Relaxed surfaces of Sn3Si2Ge5O20 (Cmm2)

Miller indices refer to the conventional cell with roughly a = 6.3 Å, b = 6.3 Å, c = 14.6 Å. A slab's termination, or an adsorbate's site, needn't be the most stable one. Unless it was free, the lattice is the bulk crystal's, which may come from another functional.

A (111) slab (15 Ge, 60 O, 6 Si and 9 Sn atoms), relaxed in r2SCAN with the first 40 atoms held:
90
Lattice="4.4748 0 0 -0.0279 15.3113 0 0 0 28.0241" pbc="T T F"
O 1.345 3.805 11.419
O 3.557 5.26 11.374
O 0.764 11.47 11.502
O 3.141 13.023 11.453
Ge 2.223 2.178 11.836
Ge 4.447 9.791 11.822
O 3.041 0.485 12.168
O 0.846 14.064 12.209
O 3.511 8.215 12.325
O 1.421 6.635 12.364
Ge 2.223 4.93 12.676
Si 4.447 12.567 12.671
O 3.655 11.004 13.027
O 0.89 1.817 13.128
O 3.102 3.294 13.09
O 1.339 9.243 13.075
Sn 0 0.031 13.519
Si 2.223 7.736 13.534
O 0.89 4.476 13.94
O 3.026 6.169 13.889
O 1.278 12.264 13.936
O 3.573 13.55 13.89
Ge 0 2.883 14.39
Sn 2.223 10.519 14.384
O 3.585 1.293 14.841
O 0.936 7.458 14.804
O 3.108 8.729 14.757
O 1.406 14.964 14.893
Ge 2.223 13.291 15.231
Sn 0 5.725 15.259
O 1.373 2.497 15.699
O 3.584 3.952 15.654
O 3.169 11.715 15.732
O 0.792 10.162 15.781
Ge 2.251 0.871 16.115
Ge 0 8.483 16.102
O 3.041 14.489 16.447
O 0.874 12.756 16.488
O 1.449 5.327 16.643
O 3.539 6.908 16.605
O 1.739 5.196 7.077
O 3.131 2.226 7.541
O 0.439 15.139 7.832
Ge 2.337 3.711 7.868
O 1.382 7.962 8.06
Ge 2.051 6.374 8.439
O 3.627 12.594 8.56
O 1.629 10.417 8.678
O 0.925 3.181 8.848
Si 4.41 13.942 8.827
O 3.299 4.818 8.871
Sn 4.383 1.383 8.98
Si 2.034 8.969 9.312
O 3.111 7.537 9.508
O 1.272 13.553 9.731
O 3.449 14.989 9.733
O 0.966 5.777 9.765
Sn 2.356 11.772 9.94
Ge 0.007 4.182 10.179
O 3.205 9.983 10.447
O 3.529 2.613 10.455
O 1.343 0.992 10.567
O 0.96 8.71 10.593
Sn 4.412 7.029 10.995
Ge 2.163 14.613 11.017
Si 4.42 11.254 16.894
Ge 2.245 3.626 16.951
O 3.175 2.038 17.315
O 3.593 9.674 17.313
O 1.017 0.555 17.449
O 1.337 7.914 17.429
Si 2.284 6.416 17.753
Sn 0.089 14.085 17.917
O 3.148 4.865 18.126
O 1.138 10.87 18.148
O 3.577 12.28 18.086
O 1.048 3.149 18.306
Ge 4.372 1.59 18.618
Sn 2.158 9.217 18.834
O 1.138 5.979 19.045
O 3.156 7.412 19.002
Ge 2.166 11.984 19.144
O 3.768 0.048 19.19
O 1.375 13.46 19.388
Sn 4.452 4.332 19.586
Ge 0.112 7.083 20.037
O 3.847 2.553 20.062
O 2.759 10.661 20.106
O 0.872 8.573 20.311
O 4.062 5.713 21.003

A (112) slab (15 Ge, 60 O, 6 Si and 9 Sn atoms), relaxed in r2SCAN with the first 34 atoms held:
90
Lattice="4.4748 0 0 -0.0558 17.1611 0 0 0 25.4566" pbc="T T F"
O 1.406 1.652 10.678
O 3.113 15.458 10.681
O 3.557 3.254 11.037
Ge 4.447 4.905 10.997
O 0.862 6.56 10.958
O 2.998 8.213 11.331
O 1.311 11.393 11.309
Si 2.196 9.819 11.378
O 3.627 13.11 11.701
Si 4.419 14.712 11.746
O 0.818 16.277 11.672
O 3.041 0.804 12.065
Ge 2.223 2.527 12.165
O 1.345 4.206 12.167
O 3.557 5.626 12.487
Sn 4.447 7.441 12.546
O 0.908 9.233 12.538
O 3.08 10.476 12.809
Sn 2.196 12.302 12.895
O 1.25 14.104 12.896
O 3.545 15.36 13.173
Sn 0 0.028 13.26
O 0.89 1.855 13.327
O 3.102 3.295 13.658
Ge 2.223 4.982 13.666
O 1.421 6.711 13.788
O 3.511 8.251 14.145
Ge -0.028 9.902 14.05
O 0.764 11.608 14.159
Ge 2.196 14.775 14.407
O 3.141 13.125 14.499
O 1.378 16.48 14.496
Ge 0 2.572 14.815
O 0.89 4.227 14.776
O 0.457 8.607 6.927
O 3.443 5.672 7.082
O 2.992 10.858 7.357
O 1.718 13.509 7.351
Ge 4.343 7.073 7.523
O 0.477 1.232 7.703
O 3.628 15.742 7.757
Si 2.227 12.111 7.977
O 2.905 3.266 8.182
O 1.33 6.48 8.385
Si 4.387 17.008 8.354
Ge 2.398 4.889 8.458
Sn 4.301 9.789 8.486
O 3.394 7.985 8.76
O 0.897 11.497 8.767
Sn 2.311 14.696 8.892
O 3.184 12.844 9.14
O 1.25 16.406 9.144
Sn 4.418 2.433 9.26
O 3.507 0.583 9.525
O 0.849 4.242 9.455
O 3.116 5.716 9.893
Ge 2.124 7.378 9.919
O 1.31 9.056 9.942
O 3.468 10.555 10.266
Ge -0.01 12.218 10.304
O 0.803 13.934 10.31
Ge 2.156 17.11 10.678
O 3.549 0.91 14.877
Si 2.273 7.472 15.144
O 3.111 5.887 15.169
O 1.308 9.071 15.174
O 3.558 10.795 15.532
Si 4.384 12.382 15.504
O 0.876 13.925 15.472
O 1.271 1.816 15.903
O 3.03 15.595 15.963
Ge 2.235 0.137 16.088
O 3.572 3.347 16.263
O 1.096 6.84 16.288
Sn 0.144 5.041 16.54
O 3.12 8.219 16.576
O 1.102 11.757 16.639
Sn 2.108 9.969 16.875
O 3.564 13.167 16.943
Sn 0.176 14.939 17.059
Ge 2.223 2.61 17.188
O 0.898 16.687 17.237
Ge 0.051 7.646 17.523
O 2.94 1.075 17.57
O 1.399 3.98 17.795
Ge 2.133 12.596 17.866
O 3.976 6.122 18.13
O 0.808 9.037 18.143
O 2.723 11.084 18.47
O 1.338 13.994 18.471

A (110) slab (15 Ge, 60 O, 6 Si and 9 Sn atoms), relaxed in r2SCAN with the first 32 atoms held:
90
Lattice="4.4748 0 0 0 14.6428 0 0 0 27.3475" pbc="T T F"
O 3.196 11.854 11.258
O 0.964 7.511 11.615
O 0.918 1.626 11.661
O 0.918 4.406 11.66
O 0.902 13.07 11.677
O 0.82 10.382 11.759
Sn 0.028 0.032 12.556
Ge 0.028 3.014 12.556
Sn 0.028 5.986 12.556
Ge 0.028 8.87 12.556
Si 0.028 11.773 12.556
O 3.71 10.382 13.353
O 3.629 13.07 13.436
O 3.613 1.626 13.452
O 3.612 4.406 13.452
O 3.567 7.511 13.498
O 1.4 3.028 13.92
O 1.395 8.713 13.914
O 1.334 11.854 13.854
O 1.462 0.072 13.981
O 1.477 6.011 13.996
Ge 2.279 1.594 14.794
Ge 2.279 4.472 14.794
Si 2.279 7.406 14.794
Sn 2.279 10.315 14.794
Ge 2.279 13.214 14.794
O 3.097 0.072 15.606
O 3.082 6.011 15.591
O 3.158 3.028 15.667
O 3.164 8.713 15.673
O 3.224 11.854 15.733
O 0.991 7.511 16.089
O 0.584 1.625 7.047
O 0.491 7.605 6.99
O 0.575 4.36 7.066
O 0.534 12.941 7.095
O 0.859 10.402 7.289
Sn 4.451 5.986 8.04
Sn 4.473 14.634 8.003
Ge 0.068 2.99 8.111
Ge 0.179 8.948 8.091
Si 0.207 11.704 8.15
O 3.605 10.403 8.784
O 3.429 1.601 8.885
O 3.422 4.402 8.902
O 3.473 13.089 8.925
O 3.404 7.491 8.966
O 1.353 0.063 9.513
O 1.293 3.016 9.477
O 1.37 6.009 9.525
O 1.333 8.721 9.49
O 1.278 11.851 9.452
Ge 2.231 1.581 10.302
Ge 2.232 4.472 10.31
Si 2.245 7.379 10.301
Sn 2.298 10.31 10.339
Ge 2.255 13.244 10.321
O 3.048 0.085 11.141
O 3.037 6.001 11.11
O 3.127 3.022 11.165
O 3.151 8.697 11.187
O 0.96 1.621 16.143
O 0.969 4.401 16.146
O 0.798 10.403 16.211
O 0.929 13.065 16.167
Sn 0.072 0.022 17.025
Ge 0.086 3.005 17.033
Sn 0.104 5.985 17.03
Ge 0.012 8.909 17.016
Si 0.014 11.758 17.052
O 3.593 10.386 17.805
O 3.609 1.617 17.883
O 3.62 4.383 17.872
O 3.511 7.447 17.935
O 3.574 13.081 17.872
O 1.162 8.775 18.387
O 1.174 11.84 18.387
O 1.323 3.01 18.486
O 1.369 0.072 18.563
O 1.41 5.986 18.614
Ge 2.459 1.512 19.292
Ge 2.462 4.38 19.277
Si 2.539 7.158 19.279
Sn 2.196 10.228 19.282
Ge 2.389 13.239 19.255
O 3.139 5.832 20.129
O 3.078 0.046 20.163
O 2.71 8.481 20.229
O 2.919 2.949 20.28
O 2.741 11.853 20.33
